Relaxed structures from a DFT study of Al(Me-amd)(C2H5) adsorbed on Al-terminated θ-CuAl2(001)

They can include metastable forms and reference structures, such as a clean host or a free molecule. Learned potentials proposed many of the starting structures, and made any amorphous part.

A slab (Al65C6Cu24H14N2), relaxed in rev-vdW-DF2 with the first 48 atoms held:
111
Lattice="12.0884 0 0 0 12.0884 0 0 0 25" pbc="T T F"
Al 3.979 0.957 6
Al 10.023 0.957 6
Al 0.957 2.065 6
Al 7.001 2.065 6
Al 5.088 3.979 6
Al 11.132 3.979 6
Al 2.065 5.088 6
Al 8.11 5.088 6
Al 3.979 7.001 6
Al 10.023 7.001 6
Al 0.957 8.11 6
Al 7.001 8.11 6
Al 5.088 10.023 6
Al 11.132 10.023 6
Al 2.065 11.132 6
Al 8.11 11.132 6
Cu 0 0 7.218
Cu 6.044 0 7.218
Cu 3.022 3.022 7.218
Cu 9.066 3.022 7.218
Cu 0 6.044 7.218
Cu 6.044 6.044 7.218
Cu 3.022 9.066 7.218
Cu 9.066 9.066 7.218
Al 2.065 0.957 8.435
Al 8.11 0.957 8.435
Al 5.088 2.065 8.435
Al 11.132 2.065 8.435
Al 0.957 3.979 8.435
Al 7.001 3.979 8.435
Al 3.979 5.088 8.435
Al 10.023 5.088 8.435
Al 2.065 7.001 8.435
Al 8.11 7.001 8.435
Al 5.088 8.11 8.435
Al 11.132 8.11 8.435
Al 0.957 10.023 8.435
Al 7.001 10.023 8.435
Al 3.979 11.132 8.435
Al 10.023 11.132 8.435
Cu 0 0 9.653
Cu 6.044 0 9.653
Cu 3.022 3.022 9.653
Cu 9.066 3.022 9.653
Cu 0 6.044 9.653
Cu 6.044 6.044 9.653
Cu 3.022 9.066 9.653
Cu 9.066 9.066 9.653
Al 9.985 0.915 10.747
Al 3.98 0.962 10.833
Al 0.93 2.091 10.841
Al 7.004 2.097 10.848
Al 5.09 3.973 10.816
Al 2.071 5.083 10.817
Al 8.119 5.08 10.833
Al 3.968 6.976 10.823
Al 10 6.98 10.792
Al 0.964 8.107 10.812
Al 6.998 8.11 10.829
Al 5.109 10.013 10.812
Al 11.154 9.97 10.776
Al 2.114 11.124 10.809
Al 8.11 11.119 10.811
Al 11.116 3.979 10.922
Cu 6.054 0.033 12.13
Cu 0.023 6.075 12.081
Cu 6.035 6.06 12.112
Cu 3.043 9.044 12.118
Cu 9.045 9.048 12.105
Cu 0.069 11.969 12.072
Cu 2.977 3.017 12.157
Cu 9.107 3.034 12.249
Al 8.201 0.809 13.05
Al 11.15 1.779 13.024
Al 2.162 0.839 13.062
Al 5.142 2.162 13.089
Al 0.9 4.02 13.121
Al 3.97 5.085 13.131
Al 8.15 6.928 13.083
Al 2.115 6.954 13.104
Al 11.122 8.125 13.095
Al 5.132 8.151 13.106
Al 0.951 9.914 13.106
Al 6.973 10.018 13.117
Al 4.021 11.099 13.144
Al 10.072 11.053 13.077
Al 6.977 4.05 13.175
Al 10.119 5.237 13.228
Al 9.376 3.017 14.832
N 11.207 2.24 14.875
C 11.871 3.62 14.904
N 10.657 4.532 14.974
H 10.944 0.351 15.735
H 0.533 0.933 15.822
H 6.72 1.356 15.812
C 11.565 1.245 15.898
H 1.594 3.087 15.955
H 9.632 6.051 15.994
H 11.396 6.269 15.987
C 0.753 3.79 16.064
H 1.182 4.803 16.055
C 10.591 5.517 16.068
H 8.121 0.541 16.523
C 8.292 2.731 16.47
C 7.483 1.435 16.605
H 7.624 3.604 16.584
H 11.374 1.608 16.92
H 0.296 3.622 17.054
H 10.643 5.047 17.062
H 9.021 2.809 17.303
H 6.954 1.375 17.57

A slab (Al65C6Cu24H14N2), relaxed in rev-vdW-DF2 with the first 48 atoms held:
111
Lattice="12.0884 0 0 0 12.0884 0 0 0 25" pbc="T T F"
Al 3.979 0.957 6
Al 10.023 0.957 6
Al 0.957 2.065 6
Al 7.001 2.065 6
Al 5.088 3.979 6
Al 11.132 3.979 6
Al 2.065 5.088 6
Al 8.11 5.088 6
Al 3.979 7.001 6
Al 10.023 7.001 6
Al 0.957 8.11 6
Al 7.001 8.11 6
Al 5.088 10.023 6
Al 11.132 10.023 6
Al 2.065 11.132 6
Al 8.11 11.132 6
Cu 0 0 7.218
Cu 6.044 0 7.218
Cu 3.022 3.022 7.218
Cu 9.066 3.022 7.218
Cu 0 6.044 7.218
Cu 6.044 6.044 7.218
Cu 3.022 9.066 7.218
Cu 9.066 9.066 7.218
Al 2.065 0.957 8.435
Al 8.11 0.957 8.435
Al 5.088 2.065 8.435
Al 11.132 2.065 8.435
Al 0.957 3.979 8.435
Al 7.001 3.979 8.435
Al 3.979 5.088 8.435
Al 10.023 5.088 8.435
Al 2.065 7.001 8.435
Al 8.11 7.001 8.435
Al 5.088 8.11 8.435
Al 11.132 8.11 8.435
Al 0.957 10.023 8.435
Al 7.001 10.023 8.435
Al 3.979 11.132 8.435
Al 10.023 11.132 8.435
Cu 0 0 9.653
Cu 6.044 0 9.653
Cu 3.022 3.022 9.653
Cu 9.066 3.022 9.653
Cu 0 6.044 9.653
Cu 6.044 6.044 9.653
Cu 3.022 9.066 9.653
Cu 9.066 9.066 9.653
Al 3.937 6.963 10.746
Al 9.998 0.945 10.822
Al 3.986 0.96 10.836
Al 0.946 2.087 10.812
Al 6.993 2.068 10.816
Al 5.117 3.982 10.848
Al 11.132 3.977 10.829
Al 2.054 5.088 10.812
Al 8.106 5.1 10.826
Al 10.005 6.98 10.792
Al 0.905 8.133 10.776
Al 5.113 9.996 10.842
Al 11.13 10.03 10.812
Al 8.104 11.137 10.818
Al 2.061 11.179 10.809
Al 7 8.095 10.922
Cu 12.067 0.021 12.117
Cu 3.051 3.03 12.132
Cu 9.081 3.014 12.111
Cu 12.071 6.024 12.105
Cu 2.909 9.132 12.073
Cu 9.097 9.091 12.081
Cu 6.058 6.084 12.249
Cu 6.04 12.045 12.158
Al 4.803 8.116 13.029
Al 8.107 0.949 13.129
Al 2.035 0.993 13.141
Al 5.18 2.121 13.097
Al 11.169 2.108 13.107
Al 0.946 3.949 13.116
Al 9.95 5.128 13.083
Al 3.832 5.175 13.051
Al 1.989 7.048 13.077
Al 11.15 8.104 13.092
Al 0.852 10.019 13.106
Al 7.04 9.967 13.123
Al 3.865 11.224 13.064
Al 9.977 11.182 13.103
Al 7.068 3.955 13.16
Al 8.261 7.098 13.225
Al 6.065 6.349 14.839
N 5.274 8.174 14.879
C 6.647 8.851 14.908
N 7.567 7.642 14.979
H 3.392 7.894 15.752
H 3.941 9.585 15.796
H 9.305 8.441 15.942
C 4.273 8.536 15.897
H 9.145 6.671 15.962
C 8.582 7.613 16.047
H 6.092 10.65 15.966
C 6.808 9.82 16.07
H 7.814 10.266 16.057
H 7.198 3.626 16.171
H 4.82 4.545 16.178
C 5.682 5.195 16.409
C 6.849 4.343 16.932
H 4.642 8.378 16.922
H 8.137 7.656 17.053
H 6.653 9.357 17.059
H 7.717 4.958 17.215
H 5.329 5.878 17.207
H 6.562 3.756 17.821

A slab (Al65C6Cu24H14N2), relaxed in rev-vdW-DF2 with the first 48 atoms held:
111
Lattice="12.0884 0 0 0 12.0884 0 0 0 25" pbc="T T F"
Al 3.979 0.957 6
Al 10.023 0.957 6
Al 0.957 2.065 6
Al 7.001 2.065 6
Al 5.088 3.979 6
Al 11.132 3.979 6
Al 2.065 5.088 6
Al 8.11 5.088 6
Al 3.979 7.001 6
Al 10.023 7.001 6
Al 0.957 8.11 6
Al 7.001 8.11 6
Al 5.088 10.023 6
Al 11.132 10.023 6
Al 2.065 11.132 6
Al 8.11 11.132 6
Cu 0 0 7.218
Cu 6.044 0 7.218
Cu 3.022 3.022 7.218
Cu 9.066 3.022 7.218
Cu 0 6.044 7.218
Cu 6.044 6.044 7.218
Cu 3.022 9.066 7.218
Cu 9.066 9.066 7.218
Al 2.065 0.957 8.435
Al 8.11 0.957 8.435
Al 5.088 2.065 8.435
Al 11.132 2.065 8.435
Al 0.957 3.979 8.435
Al 7.001 3.979 8.435
Al 3.979 5.088 8.435
Al 10.023 5.088 8.435
Al 2.065 7.001 8.435
Al 8.11 7.001 8.435
Al 5.088 8.11 8.435
Al 11.132 8.11 8.435
Al 0.957 10.023 8.435
Al 7.001 10.023 8.435
Al 3.979 11.132 8.435
Al 10.023 11.132 8.435
Cu 0 0 9.653
Cu 6.044 0 9.653
Cu 3.022 3.022 9.653
Cu 9.066 3.022 9.653
Cu 0 6.044 9.653
Cu 6.044 6.044 9.653
Cu 3.022 9.066 9.653
Cu 9.066 9.066 9.653
Al 9.994 0.93 10.797
Al 0.947 2.075 10.789
Al 6.966 2.053 10.807
Al 5.074 3.944 10.808
Al 11.131 3.981 10.805
Al 2.063 5.091 10.822
Al 8.105 5.083 10.844
Al 3.953 6.973 10.798
Al 0.959 8.136 10.794
Al 7.003 8.109 10.806
Al 5.097 10.014 10.79
Al 11.158 10.024 10.794
Al 8.112 11.129 10.822
Al 3.986 0.964 10.923
Al 10.023 7.001 10.856
Al 2.09 11.156 10.935
Cu 0.003 0.004 12.108
Cu 2.999 3.016 12.134
Cu 9.009 3.019 12.125
Cu 6.041 5.987 12.126
Cu 12.078 6.089 12.136
Cu 3.028 9.071 12.11
Cu 9.111 9.055 12.136
Cu 6.037 12.064 12.134
Al 11.117 2.118 13.037
Al 6.771 3.749 13.043
Al 5.139 8.094 13.039
Al 8.133 0.905 13.111
Al 0.892 3.977 13.084
Al 3.925 5.114 13.113
Al 9.987 5.107 13.119
Al 2.082 7.01 13.121
Al 8.13 6.964 13.118
Al 11.371 8.349 13.052
Al 6.999 9.957 13.084
Al 10.03 11.15 13.119
Al 1.929 1.081 13.234
Al 4.106 10.992 13.244
Al 4.895 1.87 13.47
Al 1.159 10.223 13.451
N 1.9 0.542 15.131
N 3.561 10.971 15.145
C 2.027 11.098 15.167
Al 3.807 0.79 15.584
H 11.923 0.814 15.647
H 3.829 8.903 15.65
H 0.886 2.233 15.856
H 5.245 9.955 15.883
C 0.844 1.139 15.964
C 4.15 9.91 15.978
H 1.575 9.411 16.439
C 1.419 10.499 16.427
H 0.332 10.658 16.432
H 0.971 0.896 17.031
H 3.894 10.029 17.042
H 4.742 3.368 17.065
H 1.833 10.916 17.364
C 4.165 1.289 17.467
H 3.032 3.176 17.474
H 5.179 0.948 17.744
C 4.045 2.805 17.706
H 3.474 0.742 18.135
H 4.259 3.086 18.75

A slab (Al65C6Cu24H14N2), relaxed in rev-vdW-DF2 with the first 48 atoms held:
111
Lattice="12.0884 0 0 0 12.0884 0 0 0 25" pbc="T T F"
Al 3.979 0.957 6
Al 10.023 0.957 6
Al 0.957 2.065 6
Al 7.001 2.065 6
Al 5.088 3.979 6
Al 11.132 3.979 6
Al 2.065 5.088 6
Al 8.11 5.088 6
Al 3.979 7.001 6
Al 10.023 7.001 6
Al 0.957 8.11 6
Al 7.001 8.11 6
Al 5.088 10.023 6
Al 11.132 10.023 6
Al 2.065 11.132 6
Al 8.11 11.132 6
Cu 0 0 7.218
Cu 6.044 0 7.218
Cu 3.022 3.022 7.218
Cu 9.066 3.022 7.218
Cu 0 6.044 7.218
Cu 6.044 6.044 7.218
Cu 3.022 9.066 7.218
Cu 9.066 9.066 7.218
Al 2.065 0.957 8.435
Al 8.11 0.957 8.435
Al 5.088 2.065 8.435
Al 11.132 2.065 8.435
Al 0.957 3.979 8.435
Al 7.001 3.979 8.435
Al 3.979 5.088 8.435
Al 10.023 5.088 8.435
Al 2.065 7.001 8.435
Al 8.11 7.001 8.435
Al 5.088 8.11 8.435
Al 11.132 8.11 8.435
Al 0.957 10.023 8.435
Al 7.001 10.023 8.435
Al 3.979 11.132 8.435
Al 10.023 11.132 8.435
Cu 0 0 9.653
Cu 6.044 0 9.653
Cu 3.022 3.022 9.653
Cu 9.066 3.022 9.653
Cu 0 6.044 9.653
Cu 6.044 6.044 9.653
Cu 3.022 9.066 9.653
Cu 9.066 9.066 9.653
Al 10.021 0.939 10.829
Al 3.959 0.958 10.783
Al 0.937 2.04 10.849
Al 6.992 2.05 10.842
Al 11.139 3.949 10.772
Al 5.084 3.957 10.815
Al 8.14 5.098 10.82
Al 3.964 6.973 10.815
Al 10.038 7.011 10.838
Al 0.96 8.129 10.816
Al 7.017 8.131 10.828
Al 5.109 10.034 10.847
Al 2.072 11.144 10.795
Al 8.118 11.137 10.781
Al 2.051 5.063 10.859
Al 11.146 10.027 10.861
Cu 12.071 12.067 12.035
Cu 9.057 2.978 12.136
Cu 0.011 6.036 12.133
Cu 6.061 6.043 12.125
Cu 3.099 9.068 12.096
Cu 5.99 0.003 12.152
Cu 2.938 2.97 12.186
Cu 9.13 9.114 12.189
Al 8.202 0.753 13.028
Al 0.712 3.831 13.037
Al 5.06 2.099 13.126
Al 6.949 3.929 13.09
Al 10.034 5.041 13.13
Al 3.949 5.093 13.11
Al 8.194 6.945 13.093
Al 2.125 6.995 13.116
Al 5.197 8.171 13.093
Al 11.258 8.171 13.079
Al 3.741 11.37 13.061
Al 1.146 10.036 13.173
Al 7.044 10.05 13.153
Al 10.952 1.876 13.357
Al 10.242 11.117 13.428
Al 1.691 1.018 13.481
C 11.321 0.999 15.205
N 10.895 11.6 15.248
N 0.777 0.908 15.257
Al 0.672 11.041 15.473
H 1.349 2.783 16.131
H 2.553 1.476 16.226
H 9.633 1.838 16.246
H 9.798 10.097 16.224
H 8.963 11.668 16.189
C 1.475 1.698 16.291
C 10.729 1.819 16.339
H 11.073 2.861 16.265
C 9.949 11.186 16.308
H 3.027 9.253 16.472
H 3.373 10.876 17.08
C 1.251 10.306 17.217
H 1.145 1.45 17.312
C 2.755 9.979 17.255
H 10.325 11.395 17.321
H 10.978 1.452 17.351
H 0.666 9.39 17.421
H 0.994 11.011 18.03
H 3.07 9.553 18.221

A slab (Al65C6Cu24H14N2), relaxed in rev-vdW-DF2 with the first 48 atoms held:
111
Lattice="12.0884 0 0 0 12.0884 0 0 0 25" pbc="T T F"
Al 3.979 0.957 6
Al 10.023 0.957 6
Al 0.957 2.065 6
Al 7.001 2.065 6
Al 5.088 3.979 6
Al 11.132 3.979 6
Al 2.065 5.088 6
Al 8.11 5.088 6
Al 3.979 7.001 6
Al 10.023 7.001 6
Al 0.957 8.11 6
Al 7.001 8.11 6
Al 5.088 10.023 6
Al 11.132 10.023 6
Al 2.065 11.132 6
Al 8.11 11.132 6
Cu 0 0 7.218
Cu 6.044 0 7.218
Cu 3.022 3.022 7.218
Cu 9.066 3.022 7.218
Cu 0 6.044 7.218
Cu 6.044 6.044 7.218
Cu 3.022 9.066 7.218
Cu 9.066 9.066 7.218
Al 2.065 0.957 8.435
Al 8.11 0.957 8.435
Al 5.088 2.065 8.435
Al 11.132 2.065 8.435
Al 0.957 3.979 8.435
Al 7.001 3.979 8.435
Al 3.979 5.088 8.435
Al 10.023 5.088 8.435
Al 2.065 7.001 8.435
Al 8.11 7.001 8.435
Al 5.088 8.11 8.435
Al 11.132 8.11 8.435
Al 0.957 10.023 8.435
Al 7.001 10.023 8.435
Al 3.979 11.132 8.435
Al 10.023 11.132 8.435
Cu 0 0 9.653
Cu 6.044 0 9.653
Cu 3.022 3.022 9.653
Cu 9.066 3.022 9.653
Cu 0 6.044 9.653
Cu 6.044 6.044 9.653
Cu 3.022 9.066 9.653
Cu 9.066 9.066 9.653
Al 6.961 2.108 10.748
Al 9.999 0.929 10.839
Al 0.961 2.061 10.832
Al 5.086 3.991 10.815
Al 11.179 3.984 10.808
Al 2.086 5.097 10.812
Al 8.132 5.138 10.776
Al 3.976 7 10.829
Al 10.028 7.002 10.812
Al 0.944 8.134 10.821
Al 6.979 8.128 10.792
Al 5.101 10.028 10.828
Al 11.136 10.028 10.816
Al 2.07 11.141 10.815
Al 3.983 0.93 10.851
Al 8.096 11.131 10.926
Cu 3.032 2.994 12.133
Cu 9.133 3.133 12.073
Cu 0.017 6.066 12.117
Cu 6.023 6.06 12.105
Cu 3.013 9.049 12.111
Cu 9.089 9.035 12.082
Cu 12.046 0.004 12.155
Cu 6.081 12.075 12.253
Al 8.135 1.216 13.007
Al 2.114 0.871 13.097
Al 5.174 2.212 13.064
Al 11.233 2.182 13.054
Al 0.997 4.013 13.144
Al 7.049 4.053 13.076
Al 3.947 5.1 13.116
Al 10.011 5.194 13.102
Al 2.105 6.963 13.106
Al 8.097 6.987 13.097
Al 5.134 8.184 13.08
Al 11.182 8.156 13.103
Al 0.949 10.026 13.128
Al 9.984 11.076 13.135
Al 7.1 9.878 13.23
Al 3.943 11.07 13.153
Al 6.368 0.022 14.837
N 8.202 0.783 14.877
C 8.862 11.485 14.913
N 7.638 10.589 14.975
H 9.7 2.131 15.613
H 8.019 2.698 15.706
C 8.662 1.813 15.823
H 8.351 8.84 15.991
H 6.589 9.082 15.988
H 10.66 12.007 15.992
H 4.284 0.884 16.093
C 7.555 9.603 16.068
H 10.235 10.294 16.081
C 9.813 11.31 16.087
C 5.138 0.248 16.379
H 4.701 11.337 16.567
H 8.598 1.481 16.868
H 7.608 10.07 17.064
H 9.341 11.477 17.07
H 6.145 1.82 17.534
C 5.795 0.784 17.662
H 6.667 0.182 17.967
H 5.093 0.782 18.512
